Relaxed surfaces of GdIr2Si2 (I4/mmm)

Miller indices refer to the conventional cell with roughly a = 4.1 Å, c = 10.1 Å. A slab's termination, or an adsorbate's site, needn't be the most stable one. Unless it was free, the lattice is the bulk crystal's, which may come from another functional.

A (001) slab (2 Gd, 4 Ir and 4 Si atoms, net moment 0.1 μB), relaxed in RPBE with the first 6 atoms held:
10
Lattice="4.1088 0 0 0 4.1088 0 0 0 24.2895" pbc="T T F"
Si 0 0 6.585
Ir 2.054 0 7.802
Ir 0 2.054 7.802
Si 2.054 2.054 9.038
Gd 0 0 10.276
Si 2.054 2.054 11.514
Ir 2.054 0 12.818
Ir 0 2.054 12.818
Si 0 0 14.185
Gd 2.054 2.054 15.108

A (001) slab (2 Gd, 4 Ir and 4 Si atoms, net moment 0.1 μB), relaxed in RPBE with the first 6 atoms held:
10
Lattice="4.1088 0 0 0 4.1088 0 0 0 24.2895" pbc="T T F"
Gd 2.054 2.054 6.689
Si 0 0 7.616
Ir 2.054 0 8.987
Ir 0 2.054 8.987
Si 2.054 2.054 10.276
Gd 0 0 11.514
Si 2.054 2.054 12.794
Ir 2.054 0 14.017
Ir 0 2.054 14.017
Si 0 0 15.234

A (001) slab with C added as an adsorbate (1 C, 4 Gd, 8 Ir and 8 Si atoms), relaxed in RPBE with the first 12 atoms held:
21
Lattice="4.1088 4.1088 0 -4.1088 4.1088 0 0 0 24.2895" pbc="T T F"
Si 0 0 6.585
Si 0 4.109 6.585
Ir 0 2.054 7.802
Ir -2.054 4.109 7.802
Ir 2.054 4.109 7.802
Ir 0 6.163 7.802
Si -2.054 2.054 9.038
Si 2.054 2.054 9.038
Gd 0 0 10.276
Gd 0 4.109 10.276
Si -2.054 2.054 11.514
Si 2.054 2.054 11.514
Ir 0 2.014 12.725
Ir -2.072 4.101 12.771
Ir 2.072 4.101 12.771
Ir 0 6.153 12.805
Si 0 4.114 14.086
Si 0 8.187 14.175
Gd -1.917 2.185 15.276
Gd 1.917 2.185 15.276
C 0 3.489 15.809

A (001) slab with C added as an adsorbate (1 C, 4 Gd, 8 Ir and 8 Si atoms, net moment 13.9 μB), relaxed in RPBE with the first 12 atoms held:
21
Lattice="4.1088 4.1088 0 -4.1088 4.1088 0 0 0 24.2895" pbc="T T F"
Si 0 0 6.585
Si 0 4.109 6.585
Ir 0 2.054 7.802
Ir -2.054 4.109 7.802
Ir 2.054 4.109 7.802
Ir 0 6.163 7.802
Si -2.054 2.054 9.038
Si 2.054 2.054 9.038
Gd 0 0 10.276
Gd 0 4.109 10.276
Si -2.054 2.054 11.514
Si 2.054 2.054 11.514
Ir -2.021 4.104 12.749
Ir 0.004 6.13 12.749
Ir 0.002 2.066 12.787
Ir 2.043 4.107 12.787
Si -0.011 0.011 14.074
Si 0.016 4.092 14.185
Gd -2.194 2.194 15.312
Gd -2.026 6.134 15.267
C -3.838 3.838 15.846

A (001) slab with CH3 added as an adsorbate (1 C, 4 Gd, 3 H, 8 Ir and 8 Si atoms, net moment 0.1 μB), relaxed in RPBE with the first 12 atoms held:
24
Lattice="4.1088 4.1088 0 -4.1088 4.1088 0 0 0 24.2895" pbc="T T F"
Gd -2.054 2.054 6.689
Gd 2.054 2.054 6.689
Si 0 0 7.616
Si 0 4.109 7.616
Ir 0 2.054 8.987
Ir -2.054 4.109 8.987
Ir 2.054 4.109 8.987
Ir 0 6.163 8.987
Si -2.054 2.054 10.276
Si 2.054 2.054 10.276
Gd 0 0 11.514
Gd 0 4.109 11.514
Si -2.054 6.162 12.806
Si 2.054 6.162 12.806
Ir 0 2.054 14.029
Ir -2.055 4.107 14.03
Ir 2.055 4.107 14.03
Ir 0 6.164 14.031
Si 0 0.003 15.311
Si 0 4.107 15.252
C 0 0.021 17.214
H -3.214 4.65 17.583
H 3.214 4.65 17.583
H 0 7.209 17.599
